Relaxed surfaces of TiV2O4 (Fd-3m)

Miller indices refer to the conventional cell with roughly a = 8.6 Å. A slab's termination, or an adsorbate's site, needn't be the most stable one. Unless it was free, the lattice is the bulk crystal's, which may come from another functional.

A (331) slab (64 O, 16 Ti and 32 V atoms, net moment 1.2 μB), relaxed in r2SCAN+U:
112
Lattice="6.0128 0 0 0 26.3643 0 0 0 23.483" pbc="T T F"
O 3.152 22.463 7.636
V 3.105 24.532 8.115
Ti 0.046 5.629 8.334
O 1.591 6.636 8.346
Ti 3.04 18.857 8.315
O 4.634 6.741 8.424
O 2.83 13.135 8.408
O 1.533 19.865 8.38
O 4.535 19.968 8.405
O 2.996 0.126 8.487
O 5.952 26.284 8.453
V 2.955 15.058 8.819
V 1.6 21.872 8.848
V 4.394 21.862 8.821
V 0 1.857 8.9
V 1.55 8.525 8.89
V 4.675 8.76 8.946
O 4.482 10.738 9.249
O 3.066 17.2 9.205
O 0.013 4.003 9.289
O 1.563 10.528 9.261
O 1.53 23.963 9.276
O 4.553 23.867 9.395
Ti 2.947 11.721 9.476
O 5.944 17.59 9.488
O 3.125 4.321 9.609
Ti 0.025 25.016 9.637
V 0.023 19.47 9.702
V 3.1 6.318 9.753
Ti 3.012 0.756 10.101
Ti 0.023 13.959 10.128
O 4.483 14.983 10.164
O 5.981 21.562 10.22
O 1.485 1.818 10.292
O 4.554 1.857 10.333
O 3.156 8.347 10.318
O 0.127 8.352 10.326
O 1.536 15.007 10.259
O 3.041 21.591 10.344
V 4.523 3.828 10.74
V 0.012 10.453 10.679
V 4.542 17.034 10.679
V 1.527 17.066 10.686
V 1.536 3.864 10.815
V 2.959 23.638 10.83
O 0.085 12.473 11.231
O 2.981 12.458 11.25
O 1.468 19.145 11.228
O 4.47 19.113 11.222
O 1.586 5.941 11.273
O 4.539 5.857 11.295
O 3.018 25.691 11.301
O 0.027 25.782 11.337
Ti 0.052 6.895 11.467
Ti 2.987 20.15 11.534
V 3.049 14.536 11.691
V 0.042 1.488 11.802
Ti 3.06 9.121 11.994
Ti 5.975 22.244 11.971
O 3.048 16.603 12.13
O 4.585 10.095 12.23
O 1.541 10.176 12.205
O 0.001 16.703 12.166
O 3.059 3.594 12.268
O 5.973 3.564 12.252
O 1.458 23.267 12.257
O 4.461 23.252 12.276
V 1.555 12.213 12.735
V 4.571 12.173 12.659
V 5.965 18.754 12.666
V 3.002 5.616 12.824
V 1.528 25.341 12.786
V 4.534 25.335 12.813
O 0.03 7.737 13.133
O 0.021 20.806 13.125
O 3.014 7.689 13.195
O 1.57 14.167 13.175
O 4.509 14.207 13.181
O 3.01 20.87 13.237
O 1.494 1.024 13.292
O 4.558 1.048 13.268
Ti 3.023 2.072 13.33
Ti 0.021 15.279 13.386
V 0.102 9.782 13.739
V 3.001 22.922 13.836
O 0.109 11.716 13.875
Ti 3.026 17.36 13.853
Ti 0.021 4.27 14.017
O 2.963 24.784 14.006
O 1.53 18.468 14.086
O 1.455 5.393 14.187
O 3.075 12.006 14.177
O 4.518 18.424 14.179
O 4.52 5.346 14.29
O 0.05 25.19 14.294
V 4.617 7.254 14.484
V 1.465 7.425 14.56
V 3.044 14.163 14.591
V 0.005 0.938 14.672
V 1.448 20.513 14.67
V 4.608 20.52 14.671
O 4.612 9.254 15.017
O 0 15.917 14.982
O 2.977 16.084 15.038
O 0.098 2.877 15.091
O 1.633 9.361 15.114
Ti 3.146 10.371 15.115
O 1.524 22.485 15.097
O 4.52 22.531 15.118
Ti 0.017 23.538 15.202
V 0.065 17.91 15.391
O 0.066 19.913 15.867

A (331) slab (64 O, 16 Ti and 32 V atoms), relaxed in r2SCAN+U:
112
Lattice="6.0128 0 0 0 26.3643 0 0 0 23.483" pbc="T T F"
O 3.146 22.456 6.397
V 3.11 24.498 6.857
Ti 3.02 18.841 7.015
Ti 0.03 5.637 7.084
O 1.579 6.633 7.081
O 2.747 13.136 7.149
O 1.53 19.862 7.099
O 4.508 19.922 7.102
O 4.626 6.754 7.181
O 5.975 26.288 7.222
O 3.018 0.105 7.26
V 2.97 15.031 7.546
V 4.462 21.828 7.568
V 1.613 21.867 7.562
V 5.999 1.87 7.655
V 1.537 8.511 7.654
V 4.659 8.781 7.709
O 6.009 4.001 8.038
O 1.547 10.522 8.016
O 4.466 10.753 7.991
O 3.101 17.199 7.979
O 1.533 23.957 8.029
O 4.562 23.885 8.145
Ti 2.918 11.718 8.229
O 5.94 17.56 8.231
O 3.111 4.298 8.35
V 0.003 19.523 8.431
Ti 0.036 25.012 8.392
V 3.09 6.311 8.504
Ti 0.053 13.945 8.849
Ti 3.004 0.755 8.857
O 4.521 15.005 8.873
O 1.479 1.811 9.033
O 1.556 15.022 8.988
O 6.008 21.573 8.979
O 4.549 1.842 9.095
O 3.127 8.35 9.053
O 0.107 8.354 9.091
O 3.05 21.582 9.084
V 6.011 10.457 9.434
V 4.567 17.039 9.372
V 1.533 17.064 9.418
V 4.506 3.829 9.483
V 1.523 3.857 9.562
V 2.972 23.628 9.563
O 4.479 19.099 9.949
O 4.521 5.838 10.038
O 1.566 5.932 10.013
O 0.082 12.484 9.967
O 2.959 12.475 9.978
O 1.474 19.139 9.951
O 2.971 25.68 10.086
O 0.065 25.76 10.126
Ti 0.029 6.888 10.225
Ti 2.988 20.133 10.246
V 3.075 14.545 10.404
V 0.045 1.488 10.553
Ti 3.045 9.124 10.745
Ti 5.988 22.257 10.712
O 3.098 16.64 10.83
O 1.548 10.198 10.931
O 5.992 16.714 10.869
O 3.041 3.576 11.011
O 5.962 3.556 10.999
O 4.566 10.101 10.975
O 1.47 23.282 11.004
O 4.484 23.27 11.007
V 4.556 12.184 11.389
V 5.981 18.763 11.395
V 1.526 12.201 11.51
V 2.98 5.61 11.565
V 1.548 25.336 11.571
V 4.519 25.348 11.55
O 2.987 7.682 11.94
O 5.983 7.673 11.899
O 1.584 14.194 11.88
O 4.515 14.227 11.916
O 0.041 20.81 11.878
O 1.505 0.993 12.036
O 4.558 1.051 12.024
O 3.006 20.814 11.982
Ti 3.021 2.082 12.093
Ti 0.03 15.27 12.096
V 0.099 9.763 12.468
V 3.014 22.869 12.523
O 0.115 11.787 12.638
Ti 3.057 17.378 12.566
O 2.914 24.836 12.728
Ti 0.023 4.284 12.762
O 1.566 18.509 12.81
O 1.429 5.42 12.923
O 3.064 12.021 12.932
O 4.551 18.436 12.936
O 4.504 5.305 13.03
O 0.079 25.184 12.973
V 4.562 7.233 13.271
V 1.44 7.488 13.31
V 3.039 14.152 13.31
V 0.017 0.974 13.421
V 4.622 20.522 13.398
V 1.453 20.558 13.39
O 0.021 15.923 13.694
O 2.981 16.104 13.736
O 0.156 2.873 13.842
O 4.576 9.221 13.791
O 1.639 9.363 13.897
Ti 3.155 10.37 13.872
O 1.503 22.459 13.854
O 4.538 22.528 13.863
Ti 0.016 23.543 13.941
V 0.117 17.885 14.098
O 0.152 19.935 14.562

A (331) slab with H added as an adsorbate (1 H, 64 O, 16 Ti and 32 V atoms, net moment 1 μB), relaxed in r2SCAN+U with the first 29 atoms held:
113
Lattice="6.0128 0 0 0 26.3643 0 0 0 23.483" pbc="T T F"
O 3.146 22.456 6.397
V 3.11 24.498 6.857
Ti 3.02 18.841 7.015
Ti 0.03 5.637 7.084
O 1.579 6.633 7.081
O 2.747 13.136 7.149
O 1.53 19.862 7.099
O 4.508 19.922 7.102
O 4.626 6.754 7.181
O 5.975 26.288 7.222
O 3.018 0.105 7.26
V 2.97 15.031 7.546
V 4.462 21.828 7.568
V 1.613 21.867 7.562
V 5.999 1.87 7.655
V 1.537 8.511 7.654
V 4.659 8.781 7.709
O 6.009 4.001 8.038
O 1.547 10.522 8.016
O 4.466 10.753 7.991
O 3.101 17.199 7.979
O 1.533 23.957 8.029
O 4.562 23.885 8.145
Ti 2.918 11.718 8.229
O 5.94 17.56 8.231
O 3.111 4.298 8.35
V 0.003 19.523 8.431
Ti 0.036 25.012 8.392
V 3.09 6.311 8.504
Ti 0.054 13.936 8.833
Ti 3.011 0.752 8.86
O 4.524 15.002 8.868
O 1.477 1.809 9.04
O 1.551 15.022 8.983
O 6.007 21.575 8.981
O 4.551 1.851 9.095
O 0.107 8.356 9.092
O 3.127 8.35 9.053
O 3.049 21.583 9.076
V 6.009 10.452 9.431
V 4.566 17.037 9.367
V 1.531 17.065 9.421
V 4.507 3.825 9.486
V 1.522 3.856 9.563
V 2.974 23.641 9.57
O 4.518 5.844 10.04
O 1.566 5.935 10.013
O 0.081 12.483 9.961
O 2.961 12.475 9.978
O 1.475 19.133 9.981
O 4.475 19.097 9.953
O 3.033 25.682 10.065
O 0.026 25.772 10.1
Ti 0.029 6.886 10.225
Ti 2.989 20.144 10.24
V 3.072 14.544 10.391
V 0.042 1.485 10.556
Ti 3.045 9.118 10.744
Ti 5.996 22.259 10.718
O 3.088 16.638 10.843
O 1.546 10.198 10.93
O 5.988 16.698 10.879
O 3.043 3.584 11.012
O 5.96 3.559 11.004
O 4.566 10.097 10.976
O 1.48 23.266 11.02
O 4.476 23.251 11.039
V 4.557 12.173 11.382
V 5.962 18.748 11.403
V 1.522 12.184 11.502
V 1.537 25.353 11.54
V 2.977 5.61 11.567
V 4.541 25.344 11.571
O 2.984 7.684 11.942
O 5.985 7.682 11.898
O 1.585 14.185 11.864
O 4.51 14.215 11.899
O 0.042 20.787 11.872
O 4.56 1.044 12.03
O 3.03 20.87 11.956
O 1.499 1.025 12.05
Ti 3.025 2.079 12.087
Ti 0.028 15.237 12.073
V 0.102 9.762 12.472
O 0.113 11.794 12.641
Ti 3.027 17.362 12.577
V 3.028 22.966 12.585
Ti 0.015 4.28 12.767
O 2.974 24.793 12.791
O 1.428 5.415 12.928
O 3.062 12.013 12.926
O 1.497 18.428 12.886
O 4.496 5.312 13.034
O 4.521 18.441 12.961
O 0.048 25.193 13.063
V 4.563 7.231 13.264
V 1.434 7.47 13.311
V 3.038 14.124 13.297
V 1.477 20.495 13.344
V 4.605 20.542 13.326
V 0.013 0.977 13.429
O 0.028 15.846 13.707
O 3.011 16.082 13.741
O 4.579 9.22 13.794
O 1.551 22.472 13.845
O 0.122 2.887 13.861
O 1.638 9.359 13.899
Ti 3.152 10.36 13.872
O 4.544 22.5 13.889
Ti 0.044 23.545 13.922
V 0.031 17.748 14.117
O 0.031 19.87 14.742
H 0.021 20.274 15.613

A (331) slab with H added as an adsorbate (1 H, 64 O, 16 Ti and 32 V atoms, net moment 0.9 μB), relaxed in r2SCAN+U with the first 29 atoms held:
113
Lattice="6.0128 0 0 0 26.3643 0 0 0 23.483" pbc="T T F"
O 3.146 22.456 6.397
V 3.11 24.498 6.857
Ti 3.02 18.841 7.015
Ti 0.03 5.637 7.084
O 1.579 6.633 7.081
O 2.747 13.136 7.149
O 1.53 19.862 7.099
O 4.508 19.922 7.102
O 4.626 6.754 7.181
O 5.975 26.288 7.222
O 3.018 0.105 7.26
V 2.97 15.031 7.546
V 4.462 21.828 7.568
V 1.613 21.867 7.562
V 5.999 1.87 7.655
V 1.537 8.511 7.654
V 4.659 8.781 7.709
O 6.009 4.001 8.038
O 1.547 10.522 8.016
O 4.466 10.753 7.991
O 3.101 17.199 7.979
O 1.533 23.957 8.029
O 4.562 23.885 8.145
Ti 2.918 11.718 8.229
O 5.94 17.56 8.231
O 3.111 4.298 8.35
V 0.003 19.523 8.431
Ti 0.036 25.012 8.392
V 3.09 6.311 8.504
Ti 0.052 13.95 8.847
Ti 3.005 0.753 8.857
O 4.52 15.008 8.877
O 1.482 1.813 9.031
O 1.554 15.024 8.988
O 6.005 21.562 8.999
O 4.55 1.841 9.096
O 3.127 8.35 9.053
O 0.108 8.354 9.091
O 3.049 21.592 9.062
V 6.011 10.458 9.432
V 4.566 17.045 9.376
V 1.532 17.07 9.423
V 4.507 3.829 9.484
V 1.524 3.858 9.562
V 2.97 23.625 9.569
O 1.472 19.137 9.947
O 4.484 19.099 9.935
O 4.521 5.839 10.038
O 1.567 5.933 10.014
O 0.08 12.485 9.963
O 2.96 12.48 9.976
O 2.972 25.678 10.088
O 0.073 25.763 10.128
Ti 0.029 6.888 10.225
Ti 2.99 20.132 10.203
V 3.072 14.557 10.404
V 0.05 1.49 10.553
Ti 3.045 9.124 10.744
O 3.092 16.656 10.848
Ti 5.982 22.221 10.752
O 1.547 10.197 10.931
O 5.991 16.721 10.872
O 3.042 3.578 11.012
O 5.964 3.558 11
O 4.566 10.101 10.973
O 1.466 23.28 11.018
O 4.465 23.253 11.032
V 4.556 12.183 11.385
V 5.981 18.788 11.402
V 1.528 12.205 11.504
V 4.53 25.341 11.543
V 2.982 5.612 11.566
V 1.546 25.327 11.56
O 2.988 7.683 11.942
O 5.985 7.678 11.898
O 1.583 14.197 11.875
O 4.516 14.225 11.904
O 0.056 20.819 11.929
O 3.013 20.868 11.905
O 1.514 0.988 12.031
O 4.562 1.048 12.022
Ti 3.027 2.08 12.088
Ti 0.029 15.27 12.081
V 0.099 9.766 12.467
V 2.989 22.862 12.549
O 0.112 11.782 12.632
Ti 3.038 17.406 12.589
O 2.925 24.806 12.715
Ti 0.026 4.285 12.762
O 1.51 18.491 12.835
O 1.43 5.424 12.925
O 3.065 12.026 12.928
O 4.567 18.425 12.911
O 4.506 5.307 13.032
O 0.09 25.196 12.962
V 4.565 7.235 13.267
V 1.44 7.49 13.311
V 3.043 14.165 13.303
V 0.024 0.975 13.415
V 1.607 20.535 13.388
V 4.452 20.501 13.412
O 0.023 15.881 13.702
O 2.989 16.111 13.741
O 0.159 2.873 13.841
O 4.577 9.225 13.788
O 4.53 22.548 13.84
O 1.639 9.368 13.893
Ti 3.155 10.376 13.868
O 1.511 22.496 13.854
Ti 0.01 23.548 13.925
V 0.073 17.813 14.116
O 0.089 19.904 14.685
H 0.097 20.2 15.598

A (331) slab with H added as an adsorbate (1 H, 64 O, 16 Ti and 32 V atoms, net moment 1 μB), relaxed in r2SCAN+U with the first 29 atoms held:
113
Lattice="6.0128 0 0 0 26.3643 0 0 0 23.483" pbc="T T F"
O 3.146 22.456 6.397
V 3.11 24.498 6.857
Ti 3.02 18.841 7.015
Ti 0.03 5.637 7.084
O 1.579 6.633 7.081
O 2.747 13.136 7.149
O 1.53 19.862 7.099
O 4.508 19.922 7.102
O 4.626 6.754 7.181
O 5.975 26.288 7.222
O 3.018 0.105 7.26
V 2.97 15.031 7.546
V 4.462 21.828 7.568
V 1.613 21.867 7.562
V 5.999 1.87 7.655
V 1.537 8.511 7.654
V 4.659 8.781 7.709
O 6.009 4.001 8.038
O 1.547 10.522 8.016
O 4.466 10.753 7.991
O 3.101 17.199 7.979
O 1.533 23.957 8.029
O 4.562 23.885 8.145
Ti 2.918 11.718 8.229
O 5.94 17.56 8.231
O 3.111 4.298 8.35
V 0.003 19.523 8.431
Ti 0.036 25.012 8.392
V 3.09 6.311 8.504
Ti 3.002 0.759 8.858
Ti 0.046 13.943 8.853
O 4.51 14.996 8.891
O 1.479 1.814 9.031
O 1.552 15.015 8.99
O 6.007 21.574 8.978
O 4.549 1.838 9.088
O 3.127 8.346 9.078
O 0.103 8.362 9.082
O 3.05 21.584 9.081
V 6.007 10.446 9.437
V 4.566 17.042 9.373
V 1.533 17.064 9.418
V 4.513 3.827 9.479
V 1.524 3.863 9.566
V 2.969 23.632 9.564
O 4.475 19.098 9.948
O 1.556 5.949 9.991
O 4.54 5.85 10.008
O 0.074 12.478 9.972
O 2.946 12.469 9.991
O 1.475 19.136 9.953
O 2.963 25.681 10.086
O 0.067 25.759 10.125
Ti 0.035 6.904 10.23
Ti 2.986 20.138 10.244
V 3.058 14.541 10.419
V 0.042 1.493 10.553
Ti 5.984 22.263 10.712
Ti 3.051 9.076 10.792
O 3.092 16.631 10.835
O 5.991 16.718 10.869
O 3.053 3.562 10.991
O 5.95 3.559 10.992
O 4.565 10.091 10.99
O 1.527 10.167 10.985
O 1.465 23.29 11.007
O 4.474 23.266 11.011
V 4.544 12.171 11.391
V 5.978 18.77 11.395
V 3.005 5.607 11.536
V 1.539 12.198 11.48
V 4.516 25.348 11.545
V 1.54 25.351 11.578
O 0.073 7.795 11.872
O 1.558 14.181 11.893
O 4.509 14.219 11.922
O 0.036 20.816 11.874
O 4.545 1.039 12.001
O 3.088 7.677 11.984
O 3.005 20.828 11.975
O 1.494 1.009 12.053
Ti 3.022 2.093 12.095
Ti 0.014 15.283 12.098
V 0.058 9.764 12.521
V 3 22.873 12.528
O 0.102 11.687 12.608
Ti 3.047 17.391 12.566
O 2.913 24.835 12.723
Ti 5.985 4.317 12.756
O 1.558 18.514 12.812
O 1.47 5.337 12.874
O 4.523 5.417 12.938
O 3.033 12.057 12.92
O 4.54 18.445 12.928
O 0.075 25.193 12.97
V 3.028 14.18 13.313
V 5.996 1.003 13.422
V 1.441 7.343 13.355
V 4.762 7.375 13.356
V 4.617 20.536 13.401
V 1.457 20.575 13.387
O 0.003 15.938 13.692
O 2.973 16.119 13.743
O 6 2.89 13.842
O 1.605 9.378 13.813
O 4.588 9.4 13.794
Ti 3.071 10.424 13.878
O 1.496 22.482 13.857
O 4.527 22.54 13.862
Ti 0.005 23.56 13.947
V 0.104 17.909 14.101
H 0.076 7.081 14.537
O 0.134 19.947 14.561

A (331) slab with H added as an adsorbate (1 H, 64 O, 16 Ti and 32 V atoms, net moment 1 μB), relaxed in r2SCAN+U with the first 29 atoms held:
113
Lattice="6.0128 0 0 0 26.3643 0 0 0 23.483" pbc="T T F"
O 3.146 22.456 6.397
V 3.11 24.498 6.857
Ti 3.02 18.841 7.015
Ti 0.03 5.637 7.084
O 1.579 6.633 7.081
O 2.747 13.136 7.149
O 1.53 19.862 7.099
O 4.508 19.922 7.102
O 4.626 6.754 7.181
O 5.975 26.288 7.222
O 3.018 0.105 7.26
V 2.97 15.031 7.546
V 4.462 21.828 7.568
V 1.613 21.867 7.562
V 5.999 1.87 7.655
V 1.537 8.511 7.654
V 4.659 8.781 7.709
O 6.009 4.001 8.038
O 1.547 10.522 8.016
O 4.466 10.753 7.991
O 3.101 17.199 7.979
O 1.533 23.957 8.029
O 4.562 23.885 8.145
Ti 2.918 11.718 8.229
O 5.94 17.56 8.231
O 3.111 4.298 8.35
V 0.003 19.523 8.431
Ti 0.036 25.012 8.392
V 3.09 6.311 8.504
Ti 3.004 0.754 8.857
Ti 0.055 13.936 8.897
O 4.533 15.009 8.861
O 1.479 1.811 9.033
O 1.558 15.023 8.991
O 6.009 21.574 8.98
O 4.549 1.842 9.094
O 0.104 8.342 9.088
O 3.131 8.343 9.055
O 3.05 21.585 9.085
V 6.006 10.448 9.439
V 4.566 17.043 9.37
V 1.531 17.068 9.418
V 4.505 3.826 9.482
V 1.521 3.856 9.561
V 2.973 23.629 9.563
O 4.479 19.106 9.948
O 4.519 5.834 10.042
O 1.564 5.929 10.015
O 0.05 12.462 10.004
O 2.995 12.502 9.955
O 1.474 19.144 9.951
O 2.972 25.681 10.086
O 0.064 25.76 10.126
Ti 0.026 6.883 10.223
Ti 2.988 20.137 10.249
V 3.088 14.578 10.402
V 0.045 1.486 10.552
Ti 5.989 22.259 10.711
Ti 3.043 9.106 10.751
O 3.099 16.667 10.837
O 1.525 10.116 10.939
O 5.991 16.73 10.868
O 3.039 3.57 11.008
O 5.961 3.553 11
O 4.557 10.109 10.999
O 1.471 23.285 11.005
O 4.486 23.274 11.005
V 4.494 12.19 11.411
V 5.98 18.773 11.395
V 1.574 12.161 11.488
V 2.974 5.6 11.565
V 1.548 25.335 11.57
V 4.52 25.348 11.551
O 5.971 7.663 11.906
O 1.574 14.24 11.889
O 4.519 14.223 11.942
O 0.043 20.819 11.882
O 1.503 0.994 12.037
O 4.558 1.051 12.025
O 2.98 7.666 11.96
O 3.004 20.818 11.986
Ti 3.021 2.078 12.093
Ti 0.033 15.288 12.1
V 0.074 9.721 12.467
V 3.018 22.875 12.525
Ti 3.057 17.397 12.572
O 2.914 24.843 12.731
Ti 0.019 4.271 12.764
O 0.002 11.776 12.83
O 1.562 18.521 12.812
O 1.425 5.408 12.927
O 4.554 18.446 12.939
O 4.492 5.284 13.036
O 3.079 12.029 13.021
O 0.079 25.183 12.972
V 4.549 7.208 13.276
V 1.424 7.466 13.322
V 3.015 14.198 13.303
V 0.016 0.964 13.422
V 4.622 20.527 13.4
V 1.449 20.561 13.396
H 5.981 12.112 13.728
O 0.026 15.914 13.716
O 0.156 2.866 13.847
O 4.556 9.208 13.803
O 2.984 16.133 13.758
O 1.593 9.359 13.909
Ti 3.125 10.348 13.879
O 1.506 22.46 13.858
O 4.539 22.534 13.867
Ti 0.019 23.544 13.944
V 0.119 17.882 14.102
O 0.154 19.938 14.568

A (331) slab with H added as an adsorbate (1 H, 64 O, 16 Ti and 32 V atoms, net moment 1 μB), relaxed in r2SCAN+U with the first 29 atoms held:
113
Lattice="6.0128 0 0 0 26.3643 0 0 0 23.483" pbc="T T F"
O 3.146 22.456 6.397
V 3.11 24.498 6.857
Ti 3.02 18.841 7.015
Ti 0.03 5.637 7.084
O 1.579 6.633 7.081
O 2.747 13.136 7.149
O 1.53 19.862 7.099
O 4.508 19.922 7.102
O 4.626 6.754 7.181
O 5.975 26.288 7.222
O 3.018 0.105 7.26
V 2.97 15.031 7.546
V 4.462 21.828 7.568
V 1.613 21.867 7.562
V 5.999 1.87 7.655
V 1.537 8.511 7.654
V 4.659 8.781 7.709
O 6.009 4.001 8.038
O 1.547 10.522 8.016
O 4.466 10.753 7.991
O 3.101 17.199 7.979
O 1.533 23.957 8.029
O 4.562 23.885 8.145
Ti 2.918 11.718 8.229
O 5.94 17.56 8.231
O 3.111 4.298 8.35
V 0.003 19.523 8.431
Ti 0.036 25.012 8.392
V 3.09 6.311 8.504
Ti 0.052 13.94 8.842
Ti 3.013 0.748 8.863
O 4.522 15.002 8.87
O 1.477 1.804 9.046
O 1.554 15.019 8.984
O 6.011 21.575 8.983
O 4.552 1.851 9.101
O 0.107 8.357 9.091
O 3.127 8.351 9.052
O 3.051 21.586 9.089
V 6.01 10.456 9.433
V 4.568 17.036 9.369
V 1.532 17.061 9.417
V 4.507 3.831 9.483
V 1.52 3.856 9.563
V 2.98 23.645 9.576
O 4.478 19.094 9.947
O 4.52 5.844 10.038
O 1.565 5.935 10.012
O 0.08 12.484 9.966
O 2.958 12.474 9.978
O 1.472 19.133 9.951
O 3.032 25.69 10.088
O 0.003 25.775 10.101
Ti 0.029 6.89 10.226
Ti 2.987 20.127 10.236
V 3.073 14.543 10.399
V 0.042 1.487 10.565
Ti 3.044 9.126 10.743
Ti 6.002 22.262 10.717
O 3.096 16.636 10.83
O 1.545 10.201 10.932
O 5.992 16.708 10.871
O 3.042 3.59 11.007
O 5.961 3.56 11.009
O 4.565 10.102 10.976
O 1.491 23.267 11.028
O 4.498 23.278 11.022
V 4.554 12.182 11.388
V 5.977 18.755 11.393
V 1.523 12.198 11.507
V 1.486 25.359 11.527
V 2.979 5.619 11.564
V 4.558 25.351 11.583
O 2.98 7.69 11.941
O 5.981 7.68 11.899
O 1.583 14.192 11.875
O 4.51 14.224 11.911
O 0.044 20.803 11.883
O 2.993 20.764 11.99
O 1.501 1.022 12.069
O 4.553 1.045 12.055
Ti 3.021 2.09 12.079
Ti 0.027 15.26 12.093
V 0.099 9.767 12.47
V 3.036 22.796 12.51
O 0.113 11.792 12.64
Ti 3.053 17.372 12.563
Ti 0.016 4.295 12.767
O 1.557 18.5 12.816
O 1.428 5.424 12.924
O 3.061 12.021 12.93
O 4.552 18.421 12.942
O 2.995 24.85 12.905
O 4.499 5.319 13.028
O 0.035 25.19 13.108
V 4.561 7.244 13.27
V 1.434 7.487 13.312
V 3.035 14.146 13.307
V 0.014 1.013 13.446
V 1.423 20.534 13.4
V 4.623 20.499 13.389
O 0.015 15.898 13.7
O 2.972 16.101 13.734
O 4.576 9.228 13.794
H 2.969 25.117 13.827
O 0.127 2.903 13.877
O 1.636 9.365 13.9
Ti 3.151 10.373 13.875
O 1.517 22.42 13.861
O 4.535 22.5 13.885
Ti 0.021 23.51 13.949
V 0.116 17.85 14.099
O 0.161 19.911 14.576

A (331) slab (64 O, 16 Ti and 32 V atoms, net moment 2 μB), relaxed in r2SCAN+U with the first 29 atoms held:
112
Lattice="6.0128 0 0 0 26.3643 0 0 0 23.483" pbc="T T F"
O 3.146 22.456 6.397
V 3.11 24.498 6.857
Ti 3.02 18.841 7.015
Ti 0.03 5.637 7.084
O 1.579 6.633 7.081
O 2.747 13.136 7.149
O 1.53 19.862 7.099
O 4.508 19.922 7.102
O 4.626 6.754 7.181
O 5.975 26.288 7.222
O 3.018 0.105 7.26
V 2.97 15.031 7.546
V 4.462 21.828 7.568
V 1.613 21.867 7.562
V 5.999 1.87 7.655
V 1.537 8.511 7.654
V 4.659 8.781 7.709
O 6.009 4.001 8.038
O 1.547 10.522 8.016
O 4.466 10.753 7.991
O 3.101 17.199 7.979
O 1.533 23.957 8.029
O 4.562 23.885 8.145
Ti 2.918 11.718 8.229
O 5.94 17.56 8.231
O 3.111 4.298 8.35
V 0.003 19.523 8.431
Ti 0.036 25.012 8.392
V 3.09 6.311 8.504
Ti 3.004 0.753 8.856
Ti 0.053 13.937 8.878
O 4.534 15.009 8.856
O 1.48 1.814 9.034
O 1.555 15.022 8.984
O 6.011 21.573 8.98
O 4.549 1.845 9.095
O 0.104 8.336 9.08
O 3.124 8.344 9.053
O 3.049 21.583 9.087
V 5.996 10.442 9.428
V 4.567 17.039 9.371
V 1.53 17.064 9.418
V 4.507 3.828 9.482
V 1.523 3.858 9.562
V 2.974 23.628 9.563
O 4.479 19.103 9.949
O 4.527 5.844 10.047
O 1.568 5.933 10.019
O 0.043 12.452 9.969
O 3.002 12.485 9.958
O 1.473 19.141 9.952
O 2.975 25.683 10.084
O 0.064 25.763 10.125
Ti 0.036 6.893 10.229
Ti 2.987 20.133 10.25
V 3.084 14.568 10.396
V 0.045 1.486 10.551
Ti 3.024 9.106 10.745
Ti 5.992 22.256 10.711
O 3.098 16.659 10.831
O 5.988 16.718 10.867
O 3.044 3.578 11.012
O 5.963 3.556 11.002
O 1.47 10.079 10.973
O 4.545 10.087 10.98
O 1.472 23.286 11.005
O 4.491 23.274 11.001
V 4.536 12.165 11.422
V 5.978 18.762 11.395
V 1.537 12.151 11.481
V 2.986 5.606 11.566
V 1.55 25.336 11.571
V 4.522 25.344 11.551
O 0.018 7.732 11.896
O 1.572 14.23 11.871
O 4.516 14.208 11.924
O 0.043 20.812 11.88
O 1.501 0.999 12.039
O 4.56 1.05 12.023
O 3.007 7.668 11.953
O 2.998 20.81 11.988
Ti 3.023 2.074 12.085
Ti 0.029 15.267 12.099
V 0.045 9.83 12.515
V 3.024 22.875 12.52
Ti 3.056 17.382 12.568
O 5.978 11.648 12.722
O 2.914 24.844 12.732
Ti 0.022 4.269 12.764
O 1.562 18.516 12.814
O 1.438 5.4 12.929
O 4.551 18.441 12.942
O 4.51 5.317 13.037
O 3.067 12.022 12.977
O 0.08 25.182 12.978
V 4.603 7.23 13.23
V 1.457 7.448 13.319
V 3.012 14.161 13.29
V 0.013 0.954 13.422
V 1.437 20.548 13.397
V 4.62 20.52 13.393
O 4.595 9.237 13.748
O 0.024 15.917 13.706
O 2.983 16.11 13.737
O 0.135 2.867 13.844
O 1.595 9.381 13.851
Ti 3.127 10.384 13.859
O 1.509 22.445 13.853
O 4.544 22.528 13.864
Ti 0.026 23.534 13.939
V 0.116 17.869 14.097
O 0.157 19.934 14.569
